Relaxed structures: Fm-3m LiCl(100) on Ama2 Sr2SnS4(100)

6 cells of LiCl(100) on 2 of Sr2SnS4(100), with [011] along [001]; the film is strained by +1.2% and −4.2% in the plane and +1.2% along its normal. The learned potential PET-MAD placed the film on the substrate, for up to three pairs of terminations. DFT then relaxed up to 6 Å on each side of the interface, with the rest of the substrate held and the rest of the film rigid, and the same atoms of each slab alone.

The interface (48 Cl, 48 Li, 32 S, 8 Sn and 16 Sr atoms), relaxed in r2SCAN+rVV10:
152
Lattice="4.1895 5.9473 0 -8.4424 5.9473 0 0 0 53.76" pbc="T T F"
Sr -4.183 11.736 6.976
S 1.395 6.453 7.152
S -5.47 6.173 7.266
S -2.026 7.355 8.81
Sn -4.41 7.521 8.949
S -2.569 4.146 9.043
S 0.215 1.629 9.094
Sn -2.212 1.814 9.07
S -4.806 9.914 9.079
Sr 0.517 4.479 9.221
Sr -5.493 4.103 9.476
S -5.092 6.593 11.084
S 1.192 6.664 11.076
Sr 0.012 0.019 11.548
Sr -2.135 6.019 11.512
S -0.506 3.337 12.109
S -2.632 9.284 12.109
Sr -2.451 2.074 14.059
Sn -5.993 4.462 14.059
Sn 0.323 4.461 14.059
S -3.642 4.895 14.059
S 2.674 4.895 14.059
S -7.079 6.631 14.059
S -0.763 6.631 14.059
Sr -4.577 8.021 14.059
S -0.506 3.337 16.009
S -2.632 9.284 16.009
Sr -2.129 5.944 16.558
Sr 4.187 5.943 16.558
S -5.13 6.594 17.106
S 1.186 6.594 17.106
S 0.185 1.514 19.056
Sn -2.224 1.807 19.056
S -2.607 4.166 19.056
Sr -5.664 4.338 19.056
Sr 0.652 4.338 19.056
S -1.941 7.461 19.056
Sn -4.35 7.754 19.056
S -4.733 10.113 19.056
S -5.145 6.571 20.988
S 1.201 6.584 21
Sr -8.361 5.989 21.612
Sr -2.099 5.961 21.584
S -0.423 3.354 21.999
S -2.615 9.332 21.989
Sr -4.814 8.094 23.611
Sr -2.392 2.01 23.791
Sn 0.343 4.435 24.021
S -3.753 4.8 24.008
Sn -6.127 4.381 24.092
S 2.657 4.922 24.101
S -0.71 6.617 24.104
S -7.123 6.537 24.321
S -2.854 8.833 25.734
S -0.737 3.311 25.841
Sr -2.315 5.88 26.368
Li -3.521 9.787 27.855
Li 0.297 2.63 27.957
Cl -4.468 4.608 28.191
Cl -7.756 6.167 28.605
Cl -5.85 9.254 28.557
Cl -0.255 5.454 28.661
Cl -2.148 2.194 28.813
Cl -2.838 7.581 28.823
Li 2.385 5.728 28.871
Li -5.358 6.814 28.868
Li -0.404 7.988 28.931
Li -2.359 4.459 29.242
Li -7.811 6.308 31.194
Cl 2.347 5.771 31.331
Cl -5.344 6.797 31.295
Li -2.894 7.419 31.322
Li -5.726 9.271 31.255
Li -2.102 2.279 31.393
Cl 0.274 2.84 31.365
Li -0.074 5.293 31.36
Cl -0.415 7.876 31.361
Cl -3.258 9.827 31.413
Li -5.068 4.357 31.54
Cl -2.551 4.857 31.451
Cl -2.177 2.361 33.943
Li 0.277 2.857 33.943
Cl -4.992 4.343 33.943
Li -2.537 4.839 33.943
Cl -0.083 5.335 33.943
Li 2.372 5.83 33.943
Cl -7.806 6.326 33.943
Li -5.351 6.822 33.943
Cl -2.897 7.317 33.943
Li -0.442 7.813 33.943
Cl -5.711 9.3 33.943
Li -3.257 9.795 33.943
Li -2.177 2.361 36.514
Cl 0.277 2.857 36.514
Li -4.992 4.343 36.514
Cl -2.537 4.839 36.514
Li -0.083 5.335 36.514
Cl 2.372 5.83 36.514
Li -7.806 6.326 36.514
Cl -5.351 6.822 36.514
Li -2.897 7.317 36.514
Cl -0.442 7.813 36.514
Li -5.711 9.3 36.514
Cl -3.257 9.795 36.514
Cl -2.177 2.361 39.085
Li 0.277 2.857 39.085
Cl -4.992 4.343 39.085
Li -2.537 4.839 39.085
Cl -0.083 5.335 39.085
Li 2.372 5.83 39.085
Cl -7.806 6.326 39.085
Li -5.351 6.822 39.085
Cl -2.897 7.317 39.085
Li -0.442 7.813 39.085
Cl -5.711 9.3 39.085
Li -3.257 9.795 39.085
Li -2.177 2.361 41.656
Cl 0.277 2.857 41.656
Li -4.992 4.343 41.656
Cl -2.537 4.839 41.656
Li -0.083 5.335 41.656
Cl 2.372 5.83 41.656
Li -7.806 6.326 41.656
Cl -5.351 6.822 41.656
Li -2.897 7.317 41.656
Cl -0.442 7.813 41.656
Li -5.711 9.3 41.656
Cl -3.257 9.795 41.656
Cl -2.178 2.361 44.198
Cl -4.992 4.343 44.198
Cl -0.083 5.334 44.198
Cl -7.806 6.325 44.198
Cl -2.897 7.316 44.198
Cl -5.711 9.299 44.198
Li 0.284 2.863 44.265
Li -2.53 4.845 44.265
Li 2.379 5.836 44.265
Li -5.344 6.827 44.265
Li -0.435 7.819 44.265
Li -3.249 9.801 44.265
Li -2.175 2.365 46.644
Li -4.989 4.348 46.644
Li -0.08 5.339 46.644
Li -7.803 6.33 46.644
Li -2.894 7.321 46.644
Li -5.708 9.304 46.644
Cl 0.279 2.857 46.823
Cl -2.535 4.84 46.823
Cl 2.374 5.831 46.823
Cl -5.349 6.822 46.823
Cl -0.44 7.813 46.823
Cl -3.254 9.796 46.823

The strained slab of Fm-3m LiCl(100) alone (48 Cl and 48 Li atoms), relaxed in r2SCAN+rVV10:
96
Lattice="4.1895 5.9473 0 -8.4424 5.9473 0 0 0 32" pbc="T T F"
Cl -2.186 2.375 6.975
Cl -5.007 4.347 6.977
Cl -0.089 5.345 6.975
Cl -7.818 6.334 6.973
Cl -2.903 7.319 6.976
Cl -5.716 9.302 6.975
Li 0.274 2.867 7.165
Li -2.545 4.842 7.161
Li 2.36 5.839 7.165
Li -5.356 6.822 7.163
Li -0.453 7.825 7.165
Li -3.271 9.806 7.166
Li -2.189 2.37 9.519
Li -5.002 4.351 9.531
Li -0.092 5.343 9.52
Li -7.817 6.335 9.518
Li -2.908 7.322 9.512
Li -5.722 9.307 9.522
Cl 0.266 2.862 9.605
Cl -2.546 4.845 9.603
Cl 2.363 5.837 9.602
Cl -5.363 6.827 9.602
Cl -0.453 7.817 9.603
Cl -3.27 9.799 9.604
Cl -2.188 2.367 12.147
Li 0.266 2.862 12.147
Cl -5.002 4.349 12.147
Li -2.548 4.845 12.147
Cl -0.093 5.34 12.147
Li 2.361 5.836 12.147
Cl -7.816 6.331 12.147
Li -5.362 6.827 12.147
Cl -2.908 7.322 12.147
Li -0.453 7.818 12.147
Cl -5.722 9.305 12.147
Li -3.267 9.8 12.147
Li -2.188 2.367 14.718
Cl 0.266 2.862 14.718
Li -5.002 4.349 14.718
Cl -2.548 4.845 14.718
Li -0.093 5.34 14.718
Cl 2.361 5.836 14.718
Li -7.816 6.331 14.718
Cl -5.362 6.827 14.718
Li -2.908 7.322 14.718
Cl -0.453 7.818 14.718
Li -5.722 9.305 14.718
Cl -3.267 9.8 14.718
Cl -2.188 2.367 17.289
Li 0.266 2.862 17.289
Cl -5.002 4.349 17.289
Li -2.548 4.845 17.289
Cl -0.093 5.34 17.289
Li 2.361 5.836 17.289
Cl -7.816 6.331 17.289
Li -5.362 6.827 17.289
Cl -2.908 7.322 17.289
Li -0.453 7.818 17.289
Cl -5.722 9.305 17.289
Li -3.267 9.8 17.289
Li -2.188 2.367 19.86
Cl 0.266 2.862 19.86
Li -5.002 4.349 19.86
Cl -2.548 4.845 19.86
Li -0.093 5.34 19.86
Cl 2.361 5.836 19.86
Li -7.816 6.331 19.86
Cl -5.362 6.827 19.86
Li -2.908 7.322 19.86
Cl -0.453 7.818 19.86
Li -5.722 9.305 19.86
Cl -3.267 9.8 19.86
Cl -2.188 2.366 22.401
Cl -5.003 4.348 22.401
Cl -0.094 5.34 22.401
Cl -7.817 6.331 22.401
Cl -2.908 7.322 22.401
Cl -5.722 9.304 22.401
Li 0.274 2.868 22.469
Li -2.541 4.85 22.469
Li 2.368 5.842 22.469
Li -5.355 6.833 22.469
Li -0.446 7.824 22.469
Li -3.26 9.806 22.469
Li -2.186 2.371 24.848
Li -5 4.353 24.848
Li -0.091 5.344 24.848
Li -7.814 6.336 24.848
Li -2.905 7.327 24.848
Li -5.719 9.309 24.848
Cl 0.269 2.863 25.027
Cl -2.546 4.845 25.027
Cl 2.363 5.836 25.027
Cl -5.36 6.827 25.027
Cl -0.451 7.819 25.027
Cl -3.265 9.801 25.027
